Relaxed structures: Pm-3m LaPd3(111) on F-43m BAs(111)A

4 cells of LaPd3(111) on 12 of BAs(111)A, with [1-10] along [2-1-1]; the film is strained by −1.1% and −1.1% in the plane and +1.1% along its normal. The learned potential PET-MAD placed the film on the substrate, for up to three pairs of terminations. DFT then relaxed up to 6 Å on each side of the interface, with the rest of the substrate held and the rest of the film rigid, and the same atoms of each slab alone.

The interface (96 As, 96 B, 20 La and 60 Pd atoms), relaxed in r2SCAN+rVV10:
272
Lattice="10.1409 5.8548 0 -10.1409 5.8548 0 0 0 46.08" pbc="T T F"
B -0.001 1.955 6.724
B -3.381 7.81 6.724
B 3.38 7.81 6.724
As -3.376 3.907 7.192
As 3.384 3.907 7.192
As 0.004 9.762 7.192
As -1.651 0.999 7.473
As 1.657 1.001 7.478
As 0.003 3.866 7.48
As -5.031 6.854 7.473
As -1.723 6.856 7.478
As 1.73 6.854 7.473
As 5.038 6.856 7.478
As -3.378 9.721 7.48
As 3.383 9.721 7.48
B -3.377 2.045 8.075
B 3.383 2.045 8.075
B -4.987 4.835 8.074
B -1.767 4.836 8.075
B 1.773 4.835 8.074
B 4.994 4.836 8.075
B 0.003 7.9 8.075
B -1.607 10.69 8.074
B 1.613 10.69 8.075
B 0.006 1.957 8.477
B -3.374 7.812 8.477
B 3.386 7.812 8.477
As -3.377 1.963 10.206
As 3.384 1.963 10.206
As -5.061 4.877 10.206
As -1.695 4.878 10.207
As 1.699 4.877 10.206
As 5.066 4.878 10.207
As 0.004 7.818 10.206
As -1.681 10.732 10.206
As 1.685 10.733 10.207
As 0.002 1.953 10.416
As -3.379 7.808 10.416
As 3.382 7.808 10.416
B -6.759 5.855 10.908
B 0.001 5.855 10.908
B 6.762 5.855 10.908
B -5.045 2.942 10.953
B -1.713 2.944 10.954
B 1.716 2.942 10.953
B 5.047 2.944 10.954
B -3.379 5.826 10.954
B 3.382 5.826 10.954
B -1.664 8.797 10.953
B 1.667 8.799 10.954
B 0.002 11.681 10.954
As 0 0 13.011
As -5.07 2.927 13.011
As -1.69 2.927 13.011
As 1.69 2.927 13.011
As 5.07 2.927 13.011
As -6.761 5.855 13.011
As -3.38 5.855 13.011
As 0 5.855 13.011
As 3.38 5.855 13.011
As 6.761 5.855 13.011
As -1.69 8.782 13.011
As 1.69 8.782 13.011
B -1.69 0.976 13.701
B 1.69 0.976 13.701
B -6.761 3.903 13.701
B -3.38 3.903 13.701
B 0 3.903 13.701
B 3.38 3.903 13.701
B 6.761 3.903 13.701
B -5.07 6.831 13.701
B -1.69 6.831 13.701
B 1.69 6.831 13.701
B 5.07 6.831 13.701
B 0 9.758 13.701
As -1.69 0.976 15.771
As 1.69 0.976 15.771
As -6.761 3.903 15.771
As -3.38 3.903 15.771
As 0 3.903 15.771
As 3.38 3.903 15.771
As 6.761 3.903 15.771
As -5.07 6.831 15.771
As -1.69 6.831 15.771
As 1.69 6.831 15.771
As 5.07 6.831 15.771
As 0 9.758 15.771
B -3.38 1.952 16.461
B 0 1.952 16.461
B 3.38 1.952 16.461
B -8.451 4.879 16.461
B -5.07 4.879 16.461
B -1.69 4.879 16.461
B 1.69 4.879 16.461
B 5.07 4.879 16.461
B 8.451 4.879 16.461
B -3.38 7.806 16.461
B 0 7.806 16.461
B 3.38 7.806 16.461
As -3.38 1.952 18.531
As 0 1.952 18.531
As 3.38 1.952 18.531
As -8.451 4.879 18.531
As -5.07 4.879 18.531
As -1.69 4.879 18.531
As 1.69 4.879 18.531
As 5.07 4.879 18.531
As 8.451 4.879 18.531
As -3.38 7.806 18.531
As 0 7.806 18.531
As 3.38 7.806 18.531
B 0 0 19.221
B -5.07 2.927 19.221
B -1.69 2.927 19.221
B 1.69 2.927 19.221
B 5.07 2.927 19.221
B -6.761 5.855 19.221
B -3.38 5.855 19.221
B 0 5.855 19.221
B 3.38 5.855 19.221
B 6.761 5.855 19.221
B -1.69 8.782 19.221
B 1.69 8.782 19.221
As 0 0 21.291
As -5.07 2.927 21.291
As -1.69 2.927 21.291
As 1.69 2.927 21.291
As 5.07 2.927 21.291
As -6.761 5.855 21.291
As -3.38 5.855 21.291
As 0 5.855 21.291
As 3.38 5.855 21.291
As 6.761 5.855 21.291
As -1.69 8.782 21.291
As 1.69 8.782 21.291
B -1.69 0.976 21.981
B 1.69 0.976 21.981
B -6.761 3.903 21.981
B -3.38 3.903 21.981
B 0 3.903 21.981
B 3.38 3.903 21.981
B 6.761 3.903 21.981
B -5.07 6.831 21.981
B -1.69 6.831 21.981
B 1.69 6.831 21.981
B 5.07 6.831 21.981
B 0 9.758 21.981
As 1.696 0.979 24.022
As -6.759 3.901 24.032
As -3.381 3.893 24.022
As -0.001 3.899 24.024
As 1.684 6.835 24.026
As 3.379 3.908 24.062
As 6.759 3.901 24.149
As -5.065 6.827 24.063
As -1.695 6.826 24.061
As 5.064 6.828 24.067
As 8.455 6.827 24.06
As -0.001 9.762 24.063
B 3.371 1.947 24.706
B -3.378 1.96 24.709
B 0.02 1.954 24.709
B -8.438 4.897 24.704
B -5.062 4.858 24.709
B -1.698 4.858 24.703
B 1.677 4.895 24.707
B 0.006 7.799 24.709
B 3.358 7.815 24.716
B 5.043 4.889 24.815
B 8.474 4.896 24.811
B -3.377 7.777 24.813
As 0.052 1.93 26.761
As 3.396 1.964 26.782
As -5.033 4.809 26.767
As -1.703 4.801 26.751
As -8.373 4.911 26.756
As 1.598 4.889 26.756
As -0.024 7.814 26.786
As 3.322 7.793 26.778
As 6.765 7.78 26.788
As 4.993 4.924 26.988
As 8.508 4.923 26.978
As -3.386 7.726 26.984
B -1.614 2.85 27.477
B 5.035 2.909 27.49
B 1.708 3.011 27.473
B -0.113 5.828 27.485
B -6.635 5.851 27.471
B 6.751 5.895 27.499
B 5.012 8.681 27.468
B -1.655 8.774 27.494
B 1.633 8.888 27.478
La 1.508 0.884 29.317
La -3.369 4.111 29.316
La 1.865 6.728 29.306
Pd -1.014 2.426 29.529
Pd 4.228 2.482 29.533
Pd 1.787 3.774 29.52
La 6.756 3.903 29.507
Pd 4.225 5.279 29.507
Pd -6.072 5.378 29.517
Pd 9.208 5.42 29.503
Pd -0.778 5.531 29.533
Pd 6.784 6.815 29.534
Pd -3.296 6.883 29.509
Pd -0.877 8.291 29.531
Pd 4.308 8.452 29.521
Pd 1.772 9.63 29.522
Pd -0.024 0.981 31.897
Pd 2.51 2.386 31.907
Pd -2.571 2.494 31.912
Pd -5.054 3.949 31.911
La 0.001 3.908 31.935
Pd -7.644 5.368 31.904
Pd -2.521 5.384 31.898
Pd 2.544 5.356 31.892
La -5.085 6.832 31.946
Pd 0.061 6.842 31.914
La 5.083 6.856 31.941
Pd 2.564 8.264 31.904
La 0.013 9.747 31.944
Pd 5.064 3.907 31.96
Pd 7.608 5.376 31.955
Pd -2.53 8.294 31.958
La -1.692 0.98 34.358
Pd -4.226 2.445 34.357
Pd 0.844 2.442 34.357
La -6.762 3.908 34.358
Pd -1.691 3.908 34.358
La 3.379 3.908 34.358
Pd -9.297 5.372 34.357
Pd -4.227 5.37 34.357
Pd 0.844 5.372 34.357
Pd 5.914 5.37 34.357
Pd -6.761 6.836 34.358
La -1.692 6.835 34.358
Pd 3.38 6.836 34.358
Pd -4.226 8.3 34.357
Pd 0.844 8.297 34.357
Pd -1.691 9.763 34.358
La 1.689 0.983 36.776
Pd -0.829 2.478 36.803
La -3.381 3.911 36.776
Pd 1.656 3.91 36.802
La 6.76 3.911 36.776
Pd -0.831 5.345 36.801
Pd -5.9 5.406 36.803
Pd 4.241 5.406 36.803
Pd -3.415 6.837 36.802
La 1.689 6.838 36.776
Pd 6.726 6.837 36.802
Pd -5.901 8.272 36.801
Pd -0.829 8.333 36.803
Pd 4.24 8.272 36.801
Pd 1.656 9.765 36.802
Pd -0.831 11.199 36.801
Pd -0.022 0.985 39.125
Pd -2.53 2.434 39.122
Pd 2.543 2.462 39.127
Pd -5.093 3.913 39.125
Pd 5.048 3.913 39.125
Pd -7.601 5.362 39.122
Pd -2.528 5.39 39.127
Pd 2.54 5.362 39.122
Pd 7.613 5.39 39.127
Pd -0.022 6.84 39.125
Pd -2.53 8.289 39.122
Pd 2.543 8.317 39.127
La -0.004 3.919 39.4
La -5.074 6.846 39.4
La 5.067 6.846 39.4
La -0.004 9.774 39.4

The strained slab of Pm-3m LaPd3(111) alone (20 La and 60 Pd atoms), relaxed in r2SCAN+rVV10:
80
Lattice="10.1409 5.8548 0 -10.1409 5.8548 0 0 0 24" pbc="T T F"
La 1.686 0.977 6.947
La -3.385 3.904 6.946
La 6.757 3.905 6.946
La 1.685 6.831 6.947
Pd -0.86 2.413 7.243
Pd 4.21 2.463 7.243
Pd 1.721 3.902 7.245
Pd -5.931 5.34 7.243
Pd 4.211 5.34 7.243
Pd -0.86 5.391 7.243
Pd 9.279 5.391 7.243
Pd -3.35 6.829 7.245
Pd 6.791 6.831 7.245
Pd -0.861 8.268 7.243
Pd 4.21 8.318 7.243
Pd 1.721 9.758 7.245
Pd 0.022 0.973 9.565
Pd 2.522 2.412 9.564
Pd -2.549 2.462 9.564
Pd -5.048 3.901 9.565
La 0.002 3.901 9.587
Pd 5.092 3.901 9.565
Pd -2.549 5.34 9.564
Pd 7.592 5.34 9.564
Pd -7.619 5.39 9.564
Pd 2.521 5.39 9.564
La -5.069 6.828 9.587
Pd 0.022 6.828 9.565
La 5.072 6.829 9.587
Pd -2.549 8.317 9.564
Pd 2.521 8.267 9.564
La 0.002 9.756 9.587
Pd 0.843 2.434 12.001
Pd -1.692 3.9 12.003
La 3.378 3.9 12.002
Pd -4.227 5.362 12.001
Pd 0.844 5.364 12.002
Pd 5.914 5.362 12.001
Pd -6.762 6.828 12.003
La -1.692 6.827 12.002
Pd 3.379 6.828 12.003
La 8.448 6.827 12.002
Pd -4.227 8.292 12.002
Pd 0.843 8.289 12.001
Pd 5.914 8.292 12.002
Pd -1.692 9.755 12.003
La 3.378 9.755 12.002
Pd 0.844 11.219 12.002
La 1.688 0.975 14.42
Pd -0.83 2.47 14.448
La -3.382 3.903 14.42
Pd 1.655 3.902 14.447
La 6.759 3.903 14.42
Pd -0.831 5.337 14.445
Pd -5.9 5.398 14.448
Pd 4.241 5.398 14.448
Pd -3.416 6.829 14.447
La 1.688 6.83 14.42
Pd 6.725 6.829 14.447
Pd -5.902 8.264 14.445
Pd -0.83 8.325 14.448
Pd 4.239 8.264 14.445
Pd 1.655 9.757 14.447
Pd -0.831 11.191 14.445
Pd -0.023 0.977 16.769
Pd -2.531 2.427 16.767
Pd 2.542 2.454 16.771
Pd -5.093 3.905 16.769
Pd 5.047 3.905 16.769
Pd -7.601 5.354 16.767
Pd -2.528 5.382 16.771
Pd 2.539 5.354 16.767
Pd 7.612 5.382 16.771
Pd -0.023 6.832 16.769
Pd -2.531 8.281 16.767
Pd 2.542 8.309 16.771
La -0.004 3.911 17.044
La -5.075 6.838 17.044
La 5.066 6.838 17.044
La -0.004 9.766 17.044

The interface (96 As, 96 B, 20 La and 60 Pd atoms), relaxed in r2SCAN+rVV10:
272
Lattice="10.1409 5.8548 0 -10.1409 5.8548 0 0 0 48" pbc="T T F"
As -1.716 1.001 7.446
As -3.377 3.866 7.447
As 3.383 3.866 7.447
As -8.412 6.844 7.446
As -1.651 6.844 7.446
As 5.11 6.844 7.446
As -5.096 6.856 7.446
As 1.665 6.856 7.446
As 0.003 9.721 7.447
B -3.379 1.95 8.436
B -6.759 7.805 8.436
B 0.002 7.805 8.436
B 0.006 1.071 8.618
B -9.21 5.318 8.62
B -4.308 5.317 8.618
B -2.45 5.318 8.62
B 2.452 5.317 8.618
B 4.311 5.318 8.62
B -3.374 6.926 8.618
B 3.386 6.926 8.618
B -0.928 11.172 8.618
As 0.001 1.909 10.506
As 3.379 1.951 10.48
As -8.487 4.903 10.506
As -5.032 4.901 10.507
As -1.727 4.903 10.506
As 1.728 4.901 10.507
As 5.034 4.903 10.506
As 8.489 4.901 10.507
As -3.379 7.764 10.506
As -0.001 7.806 10.48
As 3.381 7.764 10.506
As 6.76 7.806 10.48
B -1.696 2.924 11.164
B 1.695 2.923 11.165
B 5.065 2.924 11.164
B -6.761 5.858 11.164
B 0 5.858 11.164
B 6.76 5.858 11.164
B -1.685 8.778 11.165
B 1.685 8.778 11.164
B 5.075 8.778 11.165
B 0 0 11.319
B -3.38 5.855 11.319
B 3.38 5.855 11.319
As 0 0 13.28
As -5.07 2.927 13.28
As -1.69 2.927 13.28
As 1.69 2.927 13.28
As 5.07 2.927 13.28
As -6.761 5.855 13.28
As -3.38 5.855 13.28
As 0 5.855 13.28
As 3.38 5.855 13.28
As 6.761 5.855 13.28
As -1.69 8.782 13.28
As 1.69 8.782 13.28
B -1.69 0.976 13.97
B 1.69 0.976 13.97
B -6.761 3.903 13.97
B -3.38 3.903 13.97
B 0 3.903 13.97
B 3.38 3.903 13.97
B 6.761 3.903 13.97
B -5.07 6.831 13.97
B -1.69 6.831 13.97
B 1.69 6.831 13.97
B 5.07 6.831 13.97
B 0 9.758 13.97
As -1.69 0.976 16.04
As 1.69 0.976 16.04
As -6.761 3.903 16.04
As -3.38 3.903 16.04
As 0 3.903 16.04
As 3.38 3.903 16.04
As 6.761 3.903 16.04
As -5.07 6.831 16.04
As -1.69 6.831 16.04
As 1.69 6.831 16.04
As 5.07 6.831 16.04
As 0 9.758 16.04
B -3.38 1.952 16.73
B 0 1.952 16.73
B 3.38 1.952 16.73
B -8.451 4.879 16.73
B -5.07 4.879 16.73
B -1.69 4.879 16.73
B 1.69 4.879 16.73
B 5.07 4.879 16.73
B 8.451 4.879 16.73
B -3.38 7.806 16.73
B 0 7.806 16.73
B 3.38 7.806 16.73
As -3.38 1.952 18.8
As 0 1.952 18.8
As 3.38 1.952 18.8
As -8.451 4.879 18.8
As -5.07 4.879 18.8
As -1.69 4.879 18.8
As 1.69 4.879 18.8
As 5.07 4.879 18.8
As 8.451 4.879 18.8
As -3.38 7.806 18.8
As 0 7.806 18.8
As 3.38 7.806 18.8
B 0 0 19.49
B -5.07 2.927 19.49
B -1.69 2.927 19.49
B 1.69 2.927 19.49
B 5.07 2.927 19.49
B -6.761 5.855 19.49
B -3.38 5.855 19.49
B 0 5.855 19.49
B 3.38 5.855 19.49
B 6.761 5.855 19.49
B -1.69 8.782 19.49
B 1.69 8.782 19.49
As 0 0 21.56
As -5.07 2.927 21.56
As -1.69 2.927 21.56
As 1.69 2.927 21.56
As 5.07 2.927 21.56
As -6.761 5.855 21.56
As -3.38 5.855 21.56
As 0 5.855 21.56
As 3.38 5.855 21.56
As 6.761 5.855 21.56
As -1.69 8.782 21.56
As 1.69 8.782 21.56
B -1.69 0.976 22.25
B 1.69 0.976 22.25
B -6.761 3.903 22.25
B -3.38 3.903 22.25
B 0 3.903 22.25
B 3.38 3.903 22.25
B 6.761 3.903 22.25
B -5.07 6.831 22.25
B -1.69 6.831 22.25
B 1.69 6.831 22.25
B 5.07 6.831 22.25
B 0 9.758 22.25
As -6.778 3.921 24.341
As -3.39 3.904 24.325
As -0.017 3.941 24.304
As 3.372 3.902 24.315
As 6.758 3.904 24.315
As -8.434 6.822 24.295
As -5.053 6.829 24.342
As 1.693 6.842 24.319
As 5.06 6.827 24.319
As 8.45 6.825 24.3
As -0.014 9.757 24.34
As -1.684 6.827 24.355
B 0.024 1.98 24.848
B -5.076 4.87 25.026
B 1.684 4.895 24.97
B 5.061 4.863 24.979
B 8.433 4.876 25.025
B -6.756 7.8 24.981
B -3.355 7.827 25.026
B 0.017 7.803 25.017
B 3.369 7.82 24.999
B 6.76 7.804 24.956
B 1.655 10.748 25.038
B -1.718 4.868 25.076
As 0.091 2.041 26.848
As 6.757 7.776 27.003
As -5.099 4.874 27.122
As 1.683 4.91 27.084
As 5.03 4.855 27.057
As 8.411 4.881 27.136
As -6.731 7.801 27.102
As -3.329 7.849 27.12
As 0.04 7.791 27.13
As 3.385 7.861 27.12
As -8.505 4.916 27.18
As -1.711 4.865 27.256
B 3.381 5.881 27.563
B -0.088 0.164 27.665
B -1.633 2.775 27.678
B 1.741 2.969 27.714
B -6.783 5.852 27.671
B 6.664 5.86 27.746
B -5.023 2.902 27.782
B -3.474 5.918 27.834
B -5.06 8.767 27.797
B -1.58 8.78 27.848
B 0.008 5.837 27.865
B 1.685 8.84 27.919
As -0.892 1.36 29.216
As 6.058 6.193 29.736
Pd -0.194 8.282 29.728
Pd 2.201 3.464 29.757
As -4.043 6.482 29.791
Pd 0.077 5.225 29.924
Pd 4.978 8.372 29.86
Pd -5.308 8.642 29.916
Pd 2.363 9.345 29.957
La 2.676 6.453 30.15
La -7.521 6.555 30.302
La -2.5 3.784 30.462
La -2.656 9.476 30.626
Pd 0.114 10.853 30.81
Pd -5.381 4.822 30.983
Pd -1.941 6.668 30.999
Pd 0.173 2.344 31.066
Pd 8.037 6.605 31.127
Pd 3.87 4.399 31.858
Pd 0.382 6.694 32.263
Pd 3.703 8.586 32.322
La 5.768 6.605 33.047
La 0.985 9.39 33.038
La 1.106 3.95 33.148
La -4.211 6.631 33.082
Pd 0.909 0.756 33.155
Pd 3.392 2.124 33.17
Pd -4.048 3.683 33.219
Pd -1.667 5.089 33.233
Pd -1.611 2.319 33.272
Pd 6.066 3.682 33.266
Pd 8.498 5.088 33.256
Pd -6.798 5.262 33.268
Pd -1.689 8.155 33.291
Pd 2.747 6.427 33.462
La -0.765 0.75 35.606
Pd -3.3 2.214 35.606
Pd 1.77 2.211 35.605
La -5.836 3.677 35.606
Pd -0.764 3.678 35.607
La 4.305 3.677 35.606
Pd -8.37 5.141 35.606
Pd -3.3 5.139 35.605
Pd 1.771 5.141 35.606
Pd 6.841 5.139 35.605
Pd -5.835 6.605 35.607
La -0.765 6.604 35.606
Pd 4.306 6.605 35.607
Pd -3.3 8.069 35.606
Pd 1.77 8.066 35.605
Pd -0.764 9.532 35.607
La -2.455 3.68 38.024
Pd 0.096 5.114 38.05
La -7.525 6.607 38.024
La 2.616 6.607 38.024
Pd -4.975 8.041 38.05
Pd 5.166 8.041 38.05
La -2.455 9.535 38.024
Pd 0.096 10.969 38.05
Pd 0.097 2.248 38.052
Pd 2.582 3.679 38.051
Pd -4.973 5.175 38.052
Pd 5.168 5.175 38.052
Pd -2.488 6.606 38.051
Pd 7.652 6.606 38.051
Pd 0.097 8.102 38.052
Pd 2.582 9.534 38.051
Pd 0.904 0.754 40.373
Pd -1.604 2.204 40.371
Pd 3.469 2.231 40.375
Pd -4.166 3.682 40.373
Pd 5.975 3.682 40.373
Pd -6.674 5.131 40.371
Pd 3.466 5.131 40.371
Pd -1.601 5.159 40.375
Pd 8.54 5.159 40.375
Pd 0.904 6.609 40.373
Pd -1.604 8.059 40.371
Pd 3.469 8.086 40.375
La 0.923 3.688 40.648
La -4.147 6.615 40.648
La 5.993 6.615 40.648
La 0.923 9.543 40.648
